Relaxed structures: Fm-3m ZrN(100) on Pm-3m FeNi3(100)

5 cells of ZrN(100) on 4 of FeNi3(100), with [031] along [010]; the film is strained by −3.2% and −3.2% in the plane and +1.1% along its normal. The learned potential PET-MAD placed the film on the substrate, for up to three pairs of terminations. DFT then relaxed up to 6 Å on each side of the interface, with the rest of the substrate held and the rest of the film rigid, and the same atoms of each slab alone.

The interface (16 Fe, 30 N, 48 Ni and 30 Zr atoms), relaxed in r2SCAN+rVV10:
124
Lattice="7.0092 0 0 0 7.0092 0 0 0 40.32" pbc="T T F"
Ni 1.752 0 6.808
Ni 5.257 0 6.808
Ni 0 1.752 6.808
Ni 3.505 1.752 6.808
Ni 1.752 3.505 6.808
Ni 5.257 3.505 6.808
Ni 0 5.257 6.808
Ni 3.505 5.257 6.808
Fe 0 0 8.561
Fe 3.505 0 8.561
Ni 1.752 1.752 8.561
Ni 5.257 1.752 8.561
Fe 0 3.505 8.561
Fe 3.505 3.505 8.561
Ni 1.752 5.257 8.561
Ni 5.257 5.257 8.561
Ni 1.752 0 10.313
Ni 5.257 0 10.313
Ni 0 1.752 10.313
Ni 3.505 1.752 10.313
Ni 1.752 3.505 10.313
Ni 5.257 3.505 10.313
Ni 0 5.257 10.313
Ni 3.505 5.257 10.313
Fe 0 0 12.065
Fe 3.505 0 12.065
Ni 1.752 1.752 12.065
Ni 5.257 1.752 12.065
Fe 0 3.505 12.065
Fe 3.505 3.505 12.065
Ni 1.752 5.257 12.065
Ni 5.257 5.257 12.065
Ni 1.752 0 13.818
Ni 5.257 0 13.818
Ni 0 1.752 13.818
Ni 3.505 1.752 13.818
Ni 1.752 3.505 13.818
Ni 5.257 3.505 13.818
Ni 0 5.257 13.818
Ni 3.505 5.257 13.818
Fe 0.012 0.016 15.572
Fe 3.489 0.012 15.572
Ni 1.752 1.753 15.582
Ni 5.257 1.753 15.57
Fe 0.016 3.492 15.572
Fe 3.492 3.49 15.571
Ni 1.752 5.257 15.57
Ni 5.257 5.256 15.55
Ni 5.245 0.015 17.264
Ni 5.268 3.49 17.267
Ni 3.49 5.244 17.266
Ni 0.015 5.266 17.265
Ni 1.741 0.034 17.375
Ni 3.471 1.742 17.376
Ni 0.034 1.765 17.377
Ni 1.764 3.47 17.379
Ni 5.253 5.259 18.869
Ni 5.261 1.751 19
Ni 1.757 5.257 19
Fe 3.608 3.524 19.07
Fe 6.985 3.612 19.07
Fe 3.529 6.916 19.062
Fe 6.912 6.98 19.061
Ni 1.747 1.754 19.403
Zr 5.236 5.255 21.388
Zr 3.857 1.093 21.477
Zr 6.617 2.402 21.477
Zr 2.386 3.873 21.479
Zr 1.077 6.633 21.475
N 1.732 1.747 21.674
N 5.954 0.309 21.799
N 4.517 3.188 21.791
N 0.291 4.534 21.793
N 3.17 5.971 21.797
N 3.835 1.052 23.932
N 6.636 2.445 23.931
N 2.428 3.852 23.93
N 1.034 6.653 23.933
Zr 5.942 0.338 23.982
Zr 1.731 1.748 23.982
Zr 4.529 3.158 23.982
Zr 0.321 4.547 23.982
N 5.236 5.253 23.967
Zr 3.141 5.959 23.982
N 5.936 0.346 26.323
Zr 3.834 1.047 26.323
N 1.731 1.748 26.323
Zr 6.638 2.449 26.323
N 4.535 3.15 26.323
Zr 2.432 3.851 26.323
N 0.329 4.552 26.323
Zr 5.236 5.253 26.323
N 3.133 5.954 26.323
Zr 1.03 6.654 26.323
Zr 5.936 0.346 28.639
N 3.834 1.047 28.639
Zr 1.731 1.748 28.639
N 6.638 2.449 28.639
Zr 4.535 3.15 28.639
N 2.432 3.851 28.639
Zr 0.329 4.552 28.639
N 5.236 5.253 28.639
Zr 3.133 5.954 28.639
N 1.03 6.654 28.639
Zr 3.832 1.045 30.935
Zr 6.635 2.447 30.935
Zr 2.43 3.849 30.935
Zr 5.233 5.251 30.935
Zr 1.028 6.653 30.935
N 5.936 0.345 30.971
N 1.73 1.747 30.971
N 4.534 3.149 30.971
N 0.328 4.551 30.971
N 3.132 5.952 30.971
Zr 5.936 0.347 33.15
Zr 1.73 1.749 33.15
Zr 4.534 3.15 33.15
Zr 0.328 4.552 33.15
Zr 3.132 5.954 33.15
N 3.834 1.048 33.383
N 6.638 2.45 33.383
N 2.432 3.852 33.383
N 5.236 5.254 33.383
N 1.03 6.656 33.383

The strained slab of Fm-3m ZrN(100) alone (30 N and 30 Zr atoms), relaxed in r2SCAN+rVV10:
60
Lattice="7.0092 0 0 0 7.0092 0 0 0 25.6" pbc="T T F"
N 5.942 0.347 6.938
N 1.737 1.749 6.938
N 4.54 3.15 6.938
N 0.335 4.552 6.938
N 3.139 5.954 6.938
Zr 3.839 1.048 7.095
Zr 6.643 2.45 7.095
Zr 2.438 3.851 7.095
Zr 5.241 5.253 7.095
Zr 1.036 6.655 7.095
Zr 5.942 0.347 9.325
N 3.839 1.048 9.309
Zr 1.737 1.748 9.325
N 6.643 2.449 9.309
Zr 4.54 3.15 9.325
N 2.438 3.851 9.309
Zr 0.335 4.552 9.325
N 5.241 5.253 9.309
Zr 3.138 5.954 9.325
N 1.036 6.655 9.309
N 5.942 0.347 11.642
Zr 3.839 1.048 11.642
N 1.736 1.748 11.642
Zr 6.643 2.449 11.642
N 4.54 3.15 11.642
Zr 2.437 3.851 11.642
N 0.335 4.552 11.642
Zr 5.241 5.253 11.642
N 3.138 5.954 11.642
Zr 1.036 6.655 11.642
Zr 5.942 0.347 13.958
N 3.839 1.048 13.958
Zr 1.736 1.748 13.958
N 6.643 2.449 13.958
Zr 4.54 3.15 13.958
N 2.437 3.851 13.958
Zr 0.335 4.552 13.958
N 5.241 5.253 13.958
Zr 3.138 5.954 13.958
N 1.036 6.655 13.958
N 5.941 0.345 16.29
Zr 3.837 1.046 16.254
N 1.736 1.747 16.29
Zr 6.641 2.448 16.254
N 4.539 3.149 16.29
Zr 2.435 3.849 16.254
N 0.334 4.551 16.29
Zr 5.239 5.251 16.254
N 3.138 5.953 16.29
Zr 1.033 6.653 16.254
Zr 5.941 0.347 18.469
Zr 1.736 1.749 18.469
Zr 4.539 3.151 18.469
Zr 0.334 4.552 18.469
Zr 3.137 5.954 18.469
N 3.839 1.048 18.702
N 6.643 2.45 18.702
N 2.438 3.852 18.702
N 5.241 5.254 18.702
N 1.036 6.656 18.702

The interface (16 Fe, 30 N, 48 Ni and 30 Zr atoms), relaxed in r2SCAN+rVV10:
124
Lattice="7.0092 0 0 0 7.0092 0 0 0 40.32" pbc="T T F"
Fe 0 0 6.867
Fe 3.505 0 6.867
Ni 1.752 1.752 6.867
Ni 5.257 1.752 6.867
Fe 0 3.505 6.867
Fe 3.505 3.505 6.867
Ni 1.752 5.257 6.867
Ni 5.257 5.257 6.867
Ni 1.752 0 8.62
Ni 5.257 0 8.62
Ni 0 1.752 8.62
Ni 3.505 1.752 8.62
Ni 1.752 3.505 8.62
Ni 5.257 3.505 8.62
Ni 0 5.257 8.62
Ni 3.505 5.257 8.62
Fe 0 0 10.372
Fe 3.505 0 10.372
Ni 1.752 1.752 10.372
Ni 5.257 1.752 10.372
Fe 0 3.505 10.372
Fe 3.505 3.505 10.372
Ni 1.752 5.257 10.372
Ni 5.257 5.257 10.372
Ni 1.752 0 12.124
Ni 5.257 0 12.124
Ni 0 1.752 12.124
Ni 3.505 1.752 12.124
Ni 1.752 3.505 12.124
Ni 5.257 3.505 12.124
Ni 0 5.257 12.124
Ni 3.505 5.257 12.124
Fe 0 0 13.877
Fe 3.505 0 13.877
Ni 1.752 1.752 13.877
Ni 5.257 1.752 13.877
Fe 0 3.505 13.877
Fe 3.505 3.505 13.877
Ni 1.752 5.257 13.877
Ni 5.257 5.257 13.877
Ni 7.001 1.75 15.622
Ni 3.516 1.751 15.622
Ni 1.753 3.514 15.621
Ni 5.253 3.512 15.633
Ni 3.513 5.264 15.632
Ni 7.001 5.255 15.63
Ni 1.754 7 15.622
Ni 5.262 7.002 15.63
Ni 1.756 1.747 17.298
Ni 5.259 1.746 17.367
Fe 3.514 3.534 17.407
Fe 6.986 3.514 17.404
Ni 1.751 5.263 17.363
Fe 3.539 7.002 17.427
Fe 7 6.981 17.424
Ni 5.256 5.269 17.459
Ni 1.736 0.022 19.02
Ni 3.487 1.739 19.013
Ni 0.028 1.777 19.006
Ni 1.773 3.484 18.996
Ni 5.24 3.471 19.149
Ni 5.304 0.044 19.238
Ni 0.04 5.222 19.181
Ni 3.467 5.278 19.186
Zr 3.728 0.988 21.44
Zr 6.572 2.429 21.434
Zr 2.376 3.794 21.435
Zr 5.166 5.206 21.424
Zr 0.936 6.638 21.437
N 5.844 0.317 21.787
N 4.463 3.097 21.832
N 0.269 4.521 21.815
N 3.048 5.901 21.813
N 1.65 1.714 21.878
Zr 5.856 0.307 24.011
N 3.758 1.006 23.977
Zr 1.654 1.709 24.024
N 6.56 2.41 23.979
Zr 4.461 3.11 24.014
N 2.356 3.813 23.985
Zr 0.254 4.516 24.013
N 5.16 5.215 23.958
Zr 3.057 5.911 24.012
N 0.952 6.615 23.973
N 5.86 0.307 26.362
Zr 3.757 1.008 26.362
N 1.655 1.709 26.362
Zr 6.561 2.41 26.362
N 4.458 3.111 26.362
Zr 2.356 3.812 26.362
N 0.253 4.513 26.362
Zr 5.159 5.214 26.362
N 3.056 5.914 26.362
Zr 0.954 6.615 26.362
Zr 5.86 0.307 28.678
N 3.757 1.008 28.678
Zr 1.655 1.709 28.678
N 6.561 2.41 28.678
Zr 4.458 3.111 28.678
N 2.356 3.812 28.678
Zr 0.253 4.513 28.678
N 5.159 5.214 28.678
Zr 3.056 5.914 28.678
N 0.954 6.615 28.678
N 5.859 0.306 31.011
Zr 3.755 1.006 30.974
N 1.654 1.708 31.011
Zr 6.559 2.408 30.974
N 4.457 3.11 31.011
Zr 2.353 3.81 30.974
N 0.252 4.511 31.011
Zr 5.157 5.212 30.974
N 3.056 5.913 31.011
Zr 0.951 6.614 30.974
Zr 5.859 0.308 33.189
Zr 1.654 1.709 33.189
Zr 4.457 3.111 33.189
Zr 0.252 4.513 33.189
Zr 3.056 5.915 33.189
N 3.758 1.009 33.422
N 6.561 2.411 33.422
N 2.356 3.813 33.422
N 5.159 5.215 33.422
N 0.954 6.616 33.422
